Relaxed crystal structures

Pt12Ga3Sb (P4/mmm), relaxed in r2SCAN:
{"group": "P4/mmm", "cell": {"a": 3.942, "c": 15.794}, "sites": [["Pt", "1a", 0, 0, 0], ["Pt", "1b", 0, 0, 0.5], ["Pt", "2g", 0, 0, 0.246], ["Pt", "4i", 0, 0.5, 0.1224], ["Pt", "4i", 0, 0.5, 0.3678], ["Ga", "1c", 0.5, 0.5, 0], ["Ga", "2h", 0.5, 0.5, 0.2402], ["Sb", "1d", 0.5, 0.5, 0.5]]}

Ba8Pb2Sn3Sb3O24 (Pm-3m), relaxed in r2SCAN:
{"group": "Pm-3m", "cell": {"a": 8.437}, "sites": [["Ba", "8g", 0.251, 0.251, 0.251], ["Pb", "1a", 0, 0, 0], ["Pb", "1b", 0.5, 0.5, 0.5], ["Sb", "3d", 0.5, 0, 0], ["Sn", "3c", 0, 0.5, 0.5], ["O", "6e", 0.2724, 0, 0], ["O", "12h", 0.2444, 0.5, 0], ["O", "6f", 0.2344, 0.5, 0.5]]}

Ca2Y6SbSe7 (Fm-3m), relaxed in r2SCAN:
{"group": "Fm-3m", "cell": {"a": 11.71}, "sites": [["Sb", "4a", 0, 0, 0], ["Se", "4b", 0.5, 0.5, 0.5], ["Se", "24d", 0, 0.25, 0.25], ["Y", "24e", 0.258, 0, 0], ["Ca", "8c", 0.25, 0.25, 0.25]]}

CaY6SbS7 (F-43m), relaxed in r2SCAN:
{"group": "F-43m", "cell": {"a": 11.28}, "sites": [["Sb", "4a", 0, 0, 0], ["S", "4b", 0.5, 0.5, 0.5], ["Ca", "4c", 0.25, 0.25, 0.25], ["Y", "24f", 0.2577, 0, 0], ["S", "24g", 0.0019, 0.25, 0.25]]}

Y6SbS6 (R-3), relaxed in r2SCAN:
{"group": "R-3", "cell": {"a": 10.539, "c": 9.804}, "sites": [["Sb", "3a", 0, 0, 0], ["Y", "18f", 0.1949, 0.2475, 0.1748], ["S", "18f", 0.3841, 0.4758, 0.337]]}

Lu7SbSe7 (F-43m), relaxed in r2SCAN:
{"group": "F-43m", "cell": {"a": 11.349}, "sites": [["Sb", "4a", 0, 0, 0], ["Se", "4b", 0.5, 0.5, 0.5], ["Lu", "4c", 0.25, 0.25, 0.25], ["Lu", "24f", 0.2561, 0, 0], ["Se", "24g", 0.0005, 0.25, 0.25]]}

Sr2Y6SbSe7 (Fm-3m), relaxed in PBEsol:
{"group": "Fm-3m", "cell": {"a": 11.705}, "sites": [["Sb", "4a", 0, 0, 0], ["Se", "4b", 0.5, 0.5, 0.5], ["Se", "24d", 0, 0.25, 0.25], ["Y", "24e", 0.2579, 0, 0], ["Sr", "8c", 0.25, 0.25, 0.25]]}

LuY6SbSe7 (F-43m), relaxed in r2SCAN:
{"group": "F-43m", "cell": {"a": 11.625}, "sites": [["Sb", "4a", 0, 0, 0], ["Se", "4b", 0.5, 0.5, 0.5], ["Lu", "4c", 0.25, 0.25, 0.25], ["Y", "24f", 0.2554, 0, 0], ["Se", "24g", 0.0052, 0.25, 0.25]]}

Ca2Y6SbSe7 (Fm-3m), relaxed in PBEsol:
{"group": "Fm-3m", "cell": {"a": 11.563}, "sites": [["Sb", "4a", 0, 0, 0], ["Se", "4b", 0.5, 0.5, 0.5], ["Se", "24d", 0, 0.25, 0.25], ["Y", "24e", 0.2579, 0, 0], ["Ca", "8c", 0.25, 0.25, 0.25]]}

Ca2Y6SbSe7 (R-3m), relaxed in r2SCAN:
{"group": "R-3m", "cell": {"a": 4.141, "c": 81.148}, "sites": [["Sb", "3a", 0, 0, 0], ["Y", "6c", 0, 0, 0.6897], ["Se", "6c", 0, 0, 0.3766], ["Y", "6c", 0, 0, 0.0628], ["Se", "6c", 0, 0, 0.7506], ["Ca", "6c", 0, 0, 0.4383], ["Se", "6c", 0, 0, 0.1262], ["Y", "6c", 0, 0, 0.8144], ["Se", "3b", 0, 0, 0.5]]}

Ca2Y6SbSe7 (P63/mmc), relaxed in r2SCAN:
{"group": "P6_3/mmc", "cell": {"a": 4.126, "c": 54.635}, "sites": [["Sb", "2a", 0, 0, 0], ["Y", "4f", "1/3", "2/3", 0.9658], ["Se", "4f", "1/3", "2/3", 0.0646], ["Y", "4e", 0, 0, 0.094], ["Se", "4f", "1/3", "2/3", 0.8749], ["Ca", "4f", "1/3", "2/3", 0.1566], ["Se", "4e", 0, 0, 0.188], ["Y", "4f", "1/3", "2/3", 0.7816], ["Se", "2c", "1/3", "2/3", 0.25]]}
